Relaxed point defects in Y4RhAl (F-43m)

Each is one defect in a periodic cell, named by the atoms that it adds and removes. Nearby atoms may have rearranged, and its site needn't be the most stable one. Unless it was free, the lattice is the bulk crystal's, which may come from another functional.

One Al vacancy (Al7Rh8Y32, net moment 0.1 μB), relaxed in r2SCAN:
47
Lattice="6.7598 0 6.7598 0 -6.7598 -6.7598 27.0392 0 0" pbc="T T T"
Y 17.756 -6.749 -6.743
Y 1.341 -5.419 -5.403
Rh 12.084 -5.311 -5.263
Al 4.391 -4.485 -4.48
Al 17.955 -4.426 -4.419
Y 20.296 -6.744 -4.221
Y 23.655 -5.992 -3.378
Y 10.141 -5.894 -3.386
Y 21.047 -3.384 -3.378
Y 26.263 -3.394 -3.393
Y 13.596 -6.684 -2.524
Al 2.282 -4.478 -2.386
Al 15.861 -4.419 -2.313
Al 17.941 -2.338 -2.326
Rh 8.214 -5.305 -1.466
Rh 21.736 -5.303 -1.454
Y 5.382 -5.411 -1.405
Rh 12.066 -1.454 -1.416
Y 18.91 -5.39 -1.343
Y 14.89 -1.369 -1.343
Y 23.658 -3.381 -0.786
Y 10.143 -3.376 -0.749
Y 10.974 -6.74 0.018
Y 29.574 -6.732 -0.027
Y 13.494 -4.226 0.048
Y 27.067 -4.225 -0.027
Y 6.779 -2.546 0.018
Y 20.29 -2.523 0.017
Y 9.294 -0.026 0.048
Y 16.903 -3.376 0.784
Y 30.403 -3.396 0.848
Y 21.675 -5.364 1.381
Rh 32.318 -5.298 1.416
Rh 28.501 -1.481 1.416
Y 12.146 -1.373 1.391
Y 25.662 -1.378 1.359
Rh 14.969 -1.435 1.497
Al 9.035 -2.369 2.28
Al 22.613 -2.324 2.341
Y 6.754 -0.006 2.52
Y 14.385 -3.379 3.374
Y 19.513 -3.359 3.397
Y 16.92 -0.767 3.397
Y 30.405 -0.776 3.367
Y 27.018 -0.021 4.231
Rh 32.344 -1.455 5.285
Y 8.109 -1.378 5.354
